Relaxed structures: Im-3m Na(100) on P4/mmm FePd(001)

2 cells of Na(100) on 5 of FePd(001), with [011] along [120]; the film is strained by +2.1% and +2.1% in the plane and −2.2% along its normal. The learned potential PET-MAD placed the film on the substrate, for up to three pairs of terminations. DFT then relaxed up to 6 Å on each side of the interface, with the rest of the substrate held and the rest of the film rigid, and the same atoms of each slab alone.

The interface (Fe20Na12Pd20), relaxed in r2SCAN+rVV10:
52
Lattice="2.6999 5.3998 0 -5.3998 2.6999 0 0 0 38.4" pbc="T T F"
Fe 0 0 7.051
Fe -2.7 2.7 7.051
Fe 0 2.7 7.051
Fe -2.7 5.4 7.051
Fe 0 5.4 7.051
Pd -1.35 1.35 8.911
Pd -4.05 4.05 8.911
Pd -1.35 4.05 8.911
Pd 1.35 4.05 8.911
Pd -1.35 6.75 8.911
Fe 0 0 10.772
Fe -2.7 2.7 10.772
Fe 0 2.7 10.772
Fe -2.7 5.4 10.772
Fe 0 5.4 10.772
Pd -1.35 1.35 12.633
Pd -4.05 4.05 12.633
Pd -1.35 4.05 12.633
Pd 1.35 4.05 12.633
Pd -1.35 6.75 12.633
Fe 0 0 14.493
Fe -2.7 2.7 14.493
Fe 0 2.7 14.493
Fe -2.7 5.4 14.493
Fe 0 5.4 14.493
Pd -1.349 6.75 16.341
Pd -1.349 1.349 16.354
Pd -4.048 4.049 16.358
Pd -1.351 4.05 16.358
Pd 1.35 4.051 16.354
Fe -2.711 2.68 18.217
Fe 0.001 2.7 18.205
Fe -2.688 5.42 18.217
Fe -0.006 5.416 18.221
Fe -2.692 8.083 18.222
Pd -1.338 1.343 20.008
Pd -1.361 4.046 19.987
Pd -4.037 4.054 19.988
Pd 1.339 4.057 20.011
Pd -1.349 6.75 20.092
Na -5.24 2.929 22.333
Na -0.175 5.171 22.342
Na -2.062 2.664 22.43
Na -3.36 5.434 22.443
Na -0.04 2.712 25.344
Na -1.386 6.766 25.352
Na -2.741 4.064 27.433
Na 1.309 5.414 27.433
Na -0.053 2.699 29.468
Na -1.403 6.749 29.468
Na -2.752 4.053 31.511
Na 1.298 5.403 31.511

The strained slab of Im-3m Na(100) alone (Na12), relaxed in r2SCAN+rVV10:
12
Lattice="2.6999 5.3998 0 -5.3998 2.6999 0 0 0 24" pbc="T T F"
Na -0.048 2.712 6.813
Na -1.4 6.756 6.81
Na -2.752 4.058 8.899
Na 1.304 5.412 8.898
Na -0.047 2.71 10.94
Na -1.396 6.755 10.942
Na -2.739 4.058 13.02
Na 1.31 5.408 13.02
Na -0.051 2.693 15.055
Na -1.401 6.743 15.055
Na -2.751 4.047 17.097
Na 1.299 5.397 17.097

The interface (Fe20Na12Pd20), relaxed in r2SCAN+rVV10:
52
Lattice="2.6999 5.3998 0 -5.3998 2.6999 0 0 0 38.4" pbc="T T F"
Pd -1.35 1.35 6.957
Pd -4.05 4.05 6.957
Pd -1.35 4.05 6.957
Pd 1.35 4.05 6.957
Pd -1.35 6.75 6.957
Fe 0 0 8.818
Fe -2.7 2.7 8.818
Fe 0 2.7 8.818
Fe -2.7 5.4 8.818
Fe 0 5.4 8.818
Pd -1.35 1.35 10.678
Pd -4.05 4.05 10.678
Pd -1.35 4.05 10.678
Pd 1.35 4.05 10.678
Pd -1.35 6.75 10.678
Fe 0 0 12.539
Fe -2.7 2.7 12.539
Fe 0 2.7 12.539
Fe -2.7 5.4 12.539
Fe 0 5.4 12.539
Pd -1.35 1.35 14.4
Pd -4.05 4.05 14.4
Pd -1.35 4.05 14.4
Pd 1.35 4.05 14.4
Pd -1.35 6.75 14.4
Fe -2.703 2.7 16.261
Fe -0.006 2.702 16.253
Fe -2.691 5.398 16.259
Fe -0.001 5.401 16.264
Fe 2.699 5.397 16.265
Pd -1.351 1.359 18.134
Pd -1.347 4.046 18.138
Pd 1.35 4.04 18.125
Pd -4.054 4.055 18.123
Pd -1.349 6.746 18.142
Fe 2.672 5.404 19.944
Fe -2.755 2.742 19.976
Fe 0.002 2.692 20.034
Fe -2.686 5.382 19.985
Fe 0.062 5.377 19.956
Na -1.23 4.176 22.536
Na -4.39 3.888 22.597
Na 1.993 4.043 22.629
Na -2.325 1.37 22.701
Na -0.278 2.501 25.633
Na -1.64 6.495 25.653
Na -2.989 3.821 27.88
Na 1.061 5.171 27.88
Na -0.301 2.456 29.914
Na -1.651 6.506 29.914
Na -3.001 3.81 31.957
Na 1.049 5.16 31.957
